Relaxed structures from a DFT study of gaseous MoO2F2; name: difluorodioxomolybdenum

They can include metastable forms and fragments. An ion may have rearranged or come apart. Learned potentials proposed many of the starting structures.

The cation of MoO2F2 (2 F, 1 Mo and 2 O atoms, charge +1, doublet), relaxed in ωB97X-D3(BJ):
5
pbc="F F F"
Mo 0.057 0.011 0.024
O -0.183 -1.133 -1.125
O -1.624 0.58 0.191
F 0.636 -0.754 1.525
F 1.114 1.295 -0.614

The anion of MoO2F2 (2 F, 1 Mo and 2 O atoms, charge -1, doublet), relaxed in ωB97X-D3(BJ):
5
pbc="F F F"
Mo -0.175 -0.047 -0.082
O -0.321 -1.299 -1.236
O -1.614 0.777 0.328
F 0.832 -0.601 1.48
F 1.279 1.17 -0.49
